Relaxed point defects in Ca2SiO4 (Pnma)

Each is one defect in a periodic cell, named by the atoms that it adds and removes. Nearby atoms may have rearranged, and its site needn't be the most stable one. Unless it was free, the lattice is the bulk crystal's, which may come from another functional.

One interstitial H atom (Ca16HO32Si8, net moment 1 μB), relaxed in r2SCAN with the lattice free:
57
Lattice="11.2218 6.7514 0.0025 -11.2203 -0.0005 5.0755 22.443 0.0009 0.0052" pbc="T T T"
Ca 8.063 1.716 0.027
Ca 19.293 1.716 0.036
H 24.497 1.709 0.049
Si 17.911 5.092 0.354
Si 29.133 5.092 0.357
O 7.428 3.778 1.013
O 18.65 3.779 1.016
O 16.392 5.091 1.015
O 27.614 5.092 1.018
O 18.649 6.405 1.015
O 29.872 6.404 1.019
O 4.579 1.716 1.24
O 15.795 1.716 1.245
O 10.146 1.716 1.255
O 21.399 1.716 1.269
O 13.029 3.763 1.489
O 24.281 3.802 1.52
O 10.784 5.096 1.495
O 22.005 5.086 1.498
O 13.06 6.381 1.517
O 24.251 6.42 1.492
Si 12.299 5.076 2.161
Si 23.521 5.107 2.163
Ca 5.61 0.027 2.524
Ca 16.838 0.028 2.522
Ca 2.459 1.715 2.486
Ca 13.682 1.716 2.461
Ca 5.61 3.405 2.524
Ca 16.839 3.404 2.522
Ca 8.758 5.09 2.569
Ca 19.98 5.093 2.572
Si -1.087 1.715 2.889
Si 10.116 1.716 2.881
O -1.827 0.402 3.547
O 11.644 1.716 3.508
O -1.827 3.028 3.547
O 9.392 0.402 3.555
O 0.43 1.715 3.553
O 9.392 3.029 3.555
O 1.036 5.108 3.785
O 6.651 5.092 3.804
O 12.258 5.074 3.787
O 17.872 5.091 3.807
O -7.424 0.399 4.025
O 3.793 0.403 4.036
O -5.175 1.715 4.024
O 6.051 1.716 4.032
O 3.793 3.028 4.036
O 15.019 3.033 4.03
Si -6.69 1.716 4.69
Si 4.534 1.716 4.694
Ca 3.148 5.084 5.02
Ca 14.369 5.098 5.022
Ca -0.015 0.023 5.058
Ca 11.237 0.042 5.068
Ca -0.015 3.407 5.058
Ca 11.238 3.388 5.068

One interstitial N atom (Ca32NO64Si16, net moment 1 μB), relaxed in r2SCAN with the lattice free:
113
Lattice="-0.0152 6.7521 -10.1677 0.0448 0.0026 20.337 11.2454 -13.4937 10.1917" pbc="T T T"
Si 1.068 5.082 -7.99
O 1.031 5.081 -6.364
Ca 0 3.392 -5.071
O 1.827 3.776 -3.576
Si 1.092 5.09 -2.905
Ca 2.478 1.702 -2.584
O 0.437 1.732 -1.514
O 6.613 -1.687 -1.251
O 1.114 5.097 -1.279
O 3.825 0.373 -1.046
Ca 3.154 -1.677 -0.053
Ca 0.022 0.047 0.009
Si 6.678 -1.666 0.374
O 7.456 -2.963 1.028
O 5.16 -1.712 1.042
O 1.837 -0.368 1.512
O 1.842 3.738 1.504
Si 1.159 5.058 2.201
Ca 5.657 -3.374 2.546
Ca 2.466 1.697 2.49
Ca 5.571 -0.016 2.556
O 9.413 -6.335 3.58
O 0.441 1.702 3.553
O 6.674 -1.675 3.835
O 1.119 5.071 3.824
O 6.075 -5.061 4.047
O 3.83 -3.727 4.066
O 3.778 0.39 4.067
Si 4.567 -5.042 4.73
Ca 3.165 -1.672 5.046
Ca 0.038 3.421 5.033
Ca 8.088 -5.049 5.127
Si 6.712 -1.675 5.46
O 7.438 -7.158 6.022
O 7.452 -2.985 6.127
O 5.194 -1.671 6.125
O 4.623 -5.037 6.354
O 10.81 -8.414 6.643
O 1.824 -0.344 6.583
O 1.839 3.768 6.607
Si 1.097 5.086 7.257
Ca 8.712 -8.556 7.627
Ca 5.718 -6.722 7.621
Ca 5.65 -3.356 7.643
Ca 5.625 0.019 7.631
Ca 2.479 1.703 7.565
N 9.148 -6.315 8.324
O 0.411 1.691 8.649
O 9.387 -10.528 8.662
O 6.69 -1.66 8.921
O 1.057 5.088 8.884
O 3.826 -3.755 9.131
O 3.796 0.383 9.149
O 6.092 -5.039 9.163
O 9.52 -7.149 9.325
Si 4.564 -5.067 9.796
Ca 3.205 -1.722 10.119
Ca 11.175 -10.019 10.161
Ca 8.08 -5.044 10.297
Ca 0.263 0.077 10.27
Si 6.733 -1.672 10.547
O 7.37 -7.084 11.233
O 7.476 -2.984 11.209
O 5.212 -1.689 11.196
O 4.58 -5.069 11.423
O 10.199 -11.765 11.457
O 1.974 -0.394 11.746
O 1.834 3.762 11.682
O 10.888 -8.366 11.75
Ca 8.801 -8.382 12.725
Ca 5.624 -3.387 12.699
Ca 5.613 -0.001 12.713
Ca 2.529 1.729 12.707
Si 10.168 -11.773 13.084
O 9.436 -10.454 13.739
O 9.448 -6.337 13.747
O 0.482 1.71 13.738
O 6.632 -1.719 13.966
O 6.064 -5.072 14.22
O 3.817 -3.737 14.225
O 3.835 0.407 14.252
Si 4.548 -5.053 14.886
Ca 3.194 -1.662 15.225
Ca 0.045 0.016 15.241
Ca 11.246 -13.473 15.272
Ca 8.096 -5.063 15.291
Si 6.69 -1.706 15.59
O 7.463 -7.11 16.29
O 7.405 -3.035 16.256
O 5.195 -1.666 16.298
O 10.247 -11.683 16.506
O 4.586 -5.053 16.514
O 10.829 -8.413 16.775
O 1.849 -0.35 16.767
Ca 8.8 -8.382 17.838
Ca 5.603 -3.354 17.802
Si 10.196 -11.661 18.119
O 9.448 -10.418 18.858
O 9.481 -6.381 18.85
O 6.073 -5.048 19.311
O 3.801 -3.752 19.312
Si 4.556 -5.056 19.976
Ca 11.254 -10.063 20.375
Ca 8.112 -5.049 20.388
O 7.474 -7.109 21.385
O 10.254 -11.763 21.642
O 4.612 -5.048 21.602
O 10.837 -8.388 21.881
Ca 8.802 -8.402 22.95
Si 10.209 -11.772 23.27
O 9.469 -10.462 23.935
O 10.243 -11.806 26.721
Si 10.213 -11.813 28.349

One interstitial Li atom (Ca32LiO64Si16), relaxed in r2SCAN with the lattice free:
113
Lattice="0.0096 6.7644 -10.1495 -0.0172 0.028 20.3176 11.1985 -13.5411 10.1306" pbc="T T T"
Si 1.122 5.076 -7.984
O 1.08 5.069 -6.354
Ca 0.048 3.365 -5.089
O 1.86 3.759 -3.44
Si 1.084 5.122 -2.908
Ca 2.548 1.415 -2.813
O 0.542 1.86 -1.495
Li 1.854 3.322 -1.485
O 6.683 -1.692 -1.279
O 1.057 5.039 -1.265
O 3.786 0.346 -1.092
Ca 3.172 -1.722 -0.063
Ca 0.096 0.043 -0.002
Si 6.722 -1.692 0.347
O 7.481 -3 1.002
O 5.198 -1.713 0.999
O 1.874 -0.384 1.511
O 1.754 3.785 1.465
Si 1.083 5.107 2.185
Ca 5.641 -3.387 2.517
Ca 5.575 0 2.508
Ca 2.44 1.717 2.478
O 0.411 1.683 3.538
O 9.361 -6.401 3.566
O 6.639 -1.671 3.809
O 1.073 5.072 3.806
O 6.061 -5.08 4.015
O 3.808 -3.753 4.045
O 3.776 0.386 4.041
Si 4.549 -5.078 4.678
Ca 11.193 -6.775 5.036
Ca 3.168 -1.672 5.018
Ca 8.056 -5.064 5.129
Si 6.69 -1.668 5.436
O 7.446 -7.154 6.072
O 7.411 -2.989 6.098
O 5.169 -1.659 6.089
O 4.61 -5.091 6.308
O 10.785 -8.465 6.553
O 1.814 -0.35 6.58
O 1.802 3.713 6.576
Si 1.067 5.021 7.235
Ca 8.761 -8.459 7.628
Ca 5.689 -6.755 7.611
Ca 5.567 -3.347 7.595
Ca 2.45 1.708 7.573
O 9.38 -10.539 8.604
O 9.37 -6.374 8.614
O 0.424 1.708 8.65
O 6.651 -1.673 8.881
O 1.051 5.086 8.859
O 5.97 -5.013 9.117
O 3.632 -3.791 9.093
O 3.778 0.409 9.135
Si 4.445 -5.079 9.751
Ca 8.036 -5.055 10.171
Ca 3.18 -1.561 10.199
Ca 10.928 -10.083 10.283
Si 6.703 -1.683 10.506
O 7.411 -7.124 11.163
O 7.438 -2.996 11.166
O 5.187 -1.686 11.175
O 10.103 -11.88 11.413
O 4.494 -5.07 11.375
O 10.741 -8.372 11.714
O 1.82 -0.346 11.675
O 1.822 3.782 11.668
Ca 5.617 -3.388 12.675
Ca 2.455 1.726 12.652
Ca 8.715 -8.41 12.767
Si 10.078 -11.86 13.04
O 9.361 -10.53 13.685
O 9.357 -6.351 13.717
O 0.423 1.702 13.702
O 6.643 -1.687 13.96
O 6.031 -5.08 14.183
O 3.784 -3.754 14.172
O 3.791 0.4 14.204
Si 4.513 -5.068 14.846
Ca 11.192 -10.164 15.183
Ca 11.183 -6.78 15.189
Ca 3.162 -1.709 15.155
Ca 8.054 -5.048 15.277
Si 6.687 -1.673 15.586
O 7.424 -7.123 16.252
O 7.414 -2.99 16.252
O 5.172 -1.65 16.258
O 10.159 -11.84 16.481
O 4.549 -5.052 16.473
O 10.753 -8.489 16.706
O 1.807 -0.455 16.686
Ca 8.754 -8.435 17.805
Ca 5.581 -6.743 17.752
Ca 5.597 -3.354 17.756
Si 10.108 -11.826 18.108
O 9.374 -10.51 18.768
O 9.524 -6.36 18.79
O 6.028 -5.055 19.264
O 3.781 -3.732 19.27
Si 4.516 -5.042 19.937
Ca 11.169 -13.497 20.301
Ca 11.18 -10.123 20.294
Ca 8.041 -5.096 20.313
O 7.425 -7.131 21.313
O 10.117 -11.81 21.565
O 4.565 -5.051 21.562
O 10.788 -8.404 21.8
Ca 5.619 -6.75 22.841
Ca 8.757 -8.439 22.88
Si 10.095 -11.813 23.192
O 9.388 -10.492 23.871
O 10.223 -11.815 26.654
Si 10.187 -11.778 28.276

One interstitial F atom (Ca32FO64Si16, net moment 0.9 μB), relaxed in r2SCAN with the lattice free:
113
Lattice="-0.015 6.7536 10.1489 -0.0299 0 20.2977 11.2742 -13.5071 -10.1654" pbc="T T T"
Si 10.184 -11.811 -7.281
O 9.453 -10.496 -6.62
O 10.213 -11.799 -3.823
Ca 8.793 -8.435 -2.484
Si 10.174 -11.802 -2.197
O 9.438 -10.492 -1.527
O 6.035 -5.096 -1.05
O 3.866 -3.642 -1.037
Si 4.541 -4.973 -0.346
Ca 11.251 -10.118 -0.019
Ca 11.251 -6.752 -0.019
Ca 8.089 -5.072 0.004
O 7.447 -7.121 1.019
O 10.203 -11.81 1.243
O 4.622 -4.971 1.278
O 10.813 -8.435 1.499
O 1.81 -0.367 1.503
Ca 8.774 -8.435 2.563
Ca 5.676 -3.349 2.557
Si 10.169 -11.813 2.868
O 9.421 -10.504 3.531
O 9.421 -6.366 3.531
O 0.43 1.691 3.542
O 6.879 -1.681 3.72
O 3.804 -3.729 4.046
O 3.804 0.366 4.046
O 6.056 -5.061 4.057
Si 4.532 -5.048 4.703
Ca 11.25 -13.502 5.039
Ca 11.232 -10.122 5.04
Ca 11.232 -6.748 5.04
Ca 8.103 -5.068 5.096
Ca 3.139 -1.681 5.12
Si 6.844 -1.681 5.34
O 5.3 -1.681 5.828
O 7.445 -7.124 6.068
O 7.505 -2.995 6.066
O 10.198 -11.824 6.325
O 4.546 -5.04 6.33
O 10.762 -8.435 6.537
O 1.727 -0.349 6.564
Ca 8.772 -8.435 7.643
Ca 5.633 -6.73 7.578
Ca 5.452 -3.274 7.621
Ca 5.452 -0.089 7.621
Ca 2.437 1.703 7.564
F 3.901 -1.681 7.868
Si 10.159 -11.822 7.951
O 9.418 -10.509 8.608
O 9.418 -6.361 8.608
O 0.417 1.713 8.629
O 6.713 -1.681 8.868
O 1.025 5.072 8.862
O 6.02 -5.02 9.099
O 3.659 -3.902 9.217
O 3.659 0.54 9.217
Si 4.526 -5.144 9.802
Ca 3.144 -1.681 9.975
Ca 0.006 0.017 10.134
Ca 8.074 -5.045 10.153
Si 6.706 -1.681 10.49
O 7.448 -7.117 11.123
O 5.175 -1.681 11.121
O 7.433 -2.995 11.168
O 10.188 -11.813 11.392
O 4.607 -5.145 11.427
O 10.844 -8.435 11.612
O 1.828 -0.361 11.651
O 1.795 3.758 11.651
Si 1.062 5.072 12.32
Ca 8.828 -8.435 12.639
Ca 2.457 1.708 12.624
Ca 5.661 -6.767 12.706
Ca 5.591 -3.378 12.652
Ca 5.591 0.015 12.652
O 9.423 -6.374 13.677
O 0.415 1.699 13.691
O 6.638 -1.681 13.932
O 1.029 5.072 13.943
O 6.041 -5.056 14.206
O 3.78 -3.757 14.184
O 3.78 0.394 14.184
Si 4.517 -5.068 14.852
Ca 11.235 -10.121 15.188
Ca 8.088 -5.048 15.245
Ca 3.131 -1.681 15.169
Si 6.687 -1.681 15.558
O 7.49 -7.121 16.215
O 7.43 -2.993 16.217
O 5.171 -1.681 16.222
O 4.531 -5.076 16.479
O 10.793 -8.435 16.706
O 1.792 -0.37 16.721
O 1.712 3.74 16.713
Si 1.006 5.072 17.376
Ca 5.618 -3.386 17.727
Ca 2.422 1.688 17.713
O 9.408 -6.378 18.77
O 0.402 1.678 18.777
O 6.642 -1.681 19.007
O 0.942 5.072 18.999
O 3.836 0.279 19.261
Ca 3.136 -1.681 20.27
Ca -0.009 3.374 20.283
Si 6.685 -1.681 20.632
O 7.433 -3 21.272
O 5.183 -1.681 21.331
O 1.813 3.751 21.799
Si 1.085 5.072 22.448
Ca 2.442 1.683 22.773
O 1.022 5.072 24.076
O 1.778 3.761 26.87
Si 1.037 5.072 27.534

One interstitial Al atom (AlCa32O64Si16), relaxed in r2SCAN with the lattice free:
113
Lattice="-0.0645 6.7714 -10.1441 0.0976 0.0392 20.3143 11.2092 13.5364 -10.077" pbc="T T T"
Ca 7.996 15.22 -15.189
Ca 11.135 16.948 -15.197
O 10.753 18.634 -13.648
Ca 5.614 13.51 -12.664
Si 9.95 15.313 -12.372
O 9.151 13.999 -11.762
O 9.291 16.611 -11.623
O 6.635 11.802 -11.39
O 3.794 9.81 -11.187
Ca 10.791 13.449 -10.286
Ca 7.998 15.317 -10.068
Ca 11.171 20.261 -10.118
Si 6.706 11.842 -9.762
O 5.193 11.85 -9.083
O 7.461 13.159 -9.119
O 10.056 15.196 -8.828
O 10.784 18.568 -8.581
Ca 5.614 13.552 -7.582
Ca 5.699 10.188 -7.531
Ca 8.798 11.865 -7.533
Ca 2.432 8.819 -7.36
Si 10.086 15.232 -7.201
O 9.404 13.904 -6.505
O 9.342 16.543 -6.537
O 1.06 5.057 -6.377
O 6.694 11.906 -6.29
O 6.054 8.427 -6.092
O 3.739 7.233 -6.035
O 3.896 9.87 -5.967
Si 4.571 8.483 -5.375
Ca -0.015 6.794 -5.091
Ca 8.053 15.229 -4.975
Ca 11.147 16.983 -4.997
Si 6.701 11.88 -4.662
O 7.442 10.557 -4.033
O 5.178 11.867 -4.004
O 7.411 13.194 -3.967
O 4.631 8.446 -3.756
O 10.184 15.245 -3.745
O 1.786 3.756 -3.608
O 1.806 6.381 -3.568
O 10.8 18.671 -3.437
Si 1.064 5.064 -2.912
Ca 2.451 8.43 -2.601
Ca 5.671 10.131 -2.522
Ca 5.595 13.542 -2.499
Ca 8.779 11.877 -2.439
Si 10.156 15.244 -2.116
O 0.266 1.673 -1.723
O 9.409 13.935 -1.454
O 9.42 16.565 -1.46
O 1.066 5.023 -1.284
O 6.623 11.864 -1.218
O 3.801 9.663 -1.07
O 3.835 7.07 -1.022
O 6.072 8.43 -1.004
Si 4.557 8.382 -0.362
Ca 0.18 3.214 0.045
Ca 3.191 5.093 0.003
Ca 8.086 15.247 0.105
Ca 11.229 16.907 0.072
Si 6.686 11.868 0.409
O 7.438 10.565 1.069
O 5.164 11.827 1.06
O 7.4 13.192 1.066
O 4.58 8.451 1.265
O 10.211 15.217 1.321
O 1.751 6.494 1.504
O 1.928 3.912 1.612
O 10.95 18.731 1.574
Si 1.066 5.171 2.197
Ca 2.461 8.436 2.539
Ca 5.65 10.151 2.585
Ca 8.795 11.866 2.604
Si 10.183 15.244 2.949
O 0.405 1.745 3.529
O 9.449 13.931 3.613
O 9.44 16.582 3.561
O 1.016 5.161 3.829
O 6.655 11.869 3.82
O 3.827 7.153 4.069
O 6.078 8.466 4.103
O 3.82 9.786 4.088
Si 4.551 8.467 4.746
Ca 3.194 5.133 5.084
Ca 11.247 13.602 5.184
Si 6.724 11.866 5.442
O 7.469 10.549 6.102
O 5.213 11.869 6.123
O 7.477 13.169 6.096
O 10.093 15.351 6.318
O 4.567 8.452 6.38
O 1.833 3.781 6.588
O 1.869 6.424 6.633
Si 1.123 5.1 7.273
Ca 2.411 8.56 7.539
Ca 5.667 10.172 7.604
Ca 8.778 11.851 7.652
O 0.469 1.694 8.616
O 1.102 5.081 8.908
O 6.095 8.462 9.143
O 3.766 7.216 9.416
Si 4.642 8.607 9.877
Ca 3.274 4.727 10.109
Al 2.289 7.476 10.513
O 7.557 10.575 11.217
O 4.722 8.612 11.495
O 1.843 3.656 11.65
O 2.3 6.171 11.749
Si 1.231 5.025 12.322
Ca 5.606 6.789 12.713
O 0.48 1.729 13.717
Ca 3.243 5.121 15.2

One interstitial P atom (Ca32O64PSi16, net moment 1 μB), relaxed in r2SCAN with the lattice free:
113
Lattice="0.007 6.7668 10.1485 -0.0085 -0.0575 20.3356 11.2341 -13.5438 -10.134" pbc="T T T"
Si 10.196 -11.829 -7.256
O 9.458 -10.512 -6.593
O 10.188 -11.842 -3.765
Ca 5.668 -6.71 -2.559
Ca 8.79 -8.458 -2.456
Si 10.141 -11.859 -2.137
O 9.375 -10.557 -1.482
O 6.069 -5.033 -1.017
O 3.724 -3.931 -1
Si 4.567 -5.174 -0.348
Ca 11.125 -10.146 0.041
Ca 8.128 -5.081 0.047
Ca 3.121 -2.169 0.189
O 7.428 -7.127 1.043
O 10.187 -11.884 1.333
O 4.579 -5.106 1.282
O 10.793 -8.395 1.497
O 1.898 -0.483 1.662
Ca 8.792 -8.425 2.574
Ca 5.633 -6.788 2.577
Ca 5.701 -3.405 2.563
Si 10.136 -11.878 2.96
O 9.394 -10.547 3.583
O 9.43 -6.359 3.552
O 0.47 1.691 3.569
O 6.688 -1.671 3.811
O 6.076 -5.09 4.083
O 3.822 -3.752 4.063
Si 4.554 -5.068 4.728
Ca 3.143 -1.639 5.006
Ca 11.139 -10.149 5.115
Ca 11.195 -6.764 5.098
Ca 8.127 -5.064 5.121
Si 6.726 -1.666 5.437
O 7.522 -7.169 6.112
O 7.447 -2.992 6.095
O 5.199 -1.646 6.081
O 10.173 -11.873 6.393
O 4.574 -5.061 6.358
O 10.782 -8.444 6.631
O 1.794 -0.329 6.574
Ca 5.757 -6.768 7.585
Ca 5.636 -3.334 7.582
Ca 2.451 1.685 7.567
Ca 8.776 -8.515 7.718
Si 10.156 -11.875 8.023
O 9.4 -10.577 8.692
O 9.421 -6.41 8.68
O 0.423 1.703 8.664
O 6.675 -1.671 8.905
O 1.002 4.981 8.873
O 6.111 -5.04 9.111
O 3.873 -3.659 9.136
O 3.89 0.264 9.128
Si 4.655 -4.904 9.842
Ca 3.173 -1.687 10.151
Ca 0.015 0.001 10.171
Ca 8.104 -5.108 10.253
Si 6.713 -1.687 10.533
O 7.419 -7.173 11.241
O 7.48 -2.995 11.179
O 5.208 -1.713 11.226
O 10.266 -11.888 11.456
O 4.693 -4.969 11.463
O 10.807 -8.477 11.688
O 1.829 -0.406 11.697
O 1.668 3.641 11.786
Si 1.02 5.041 12.388
Ca 5.61 -6.801 12.726
Ca 2.436 1.626 12.721
Ca 8.787 -8.492 12.776
Ca 5.7 -3.368 12.778
O 9.381 -6.416 13.757
O 0.406 1.648 13.793
O 6.767 -1.691 13.976
O 0.936 5.047 14.008
O 6.058 -5.108 14.25
O 3.814 -3.761 14.233
O 3.804 0.383 14.242
Si 4.539 -5.075 14.908
Ca 11.157 -6.849 15.279
Ca 8.066 -5.095 15.331
Ca 3.158 -1.692 15.253
Si 6.776 -1.716 15.603
O 5.247 -1.675 16.2
O 7.468 -7.191 16.291
O 7.467 -3.033 16.295
O 4.566 -5.065 16.535
O 1.81 3.841 16.675
O 10.783 -8.565 16.781
O 1.727 -0.402 16.762
Ca 2.328 1.819 17.427
Si 1.073 5.127 17.391
Ca 5.447 -3.265 17.876
O 3.983 -1.042 18.715
O 9.487 -6.445 18.843
O 0.457 1.746 18.754
O 1.069 5.09 19.017
O 6.763 -1.72 19.098
P 3.275 0.214 19.397
Ca 0.225 -0.014 20.281
Ca 0.004 3.379 20.306
Si 6.733 -1.742 20.719
O 7.485 -3.047 21.389
O 5.206 -1.79 21.38
O 1.82 3.727 21.832
Si 1.086 5.044 22.495
Ca 2.486 1.664 22.845
O 1.04 5.043 24.121
O 3.801 0.378 24.394
Ca 0.031 3.326 25.404
O 1.845 3.721 26.903
Si 1.07 5.006 27.584
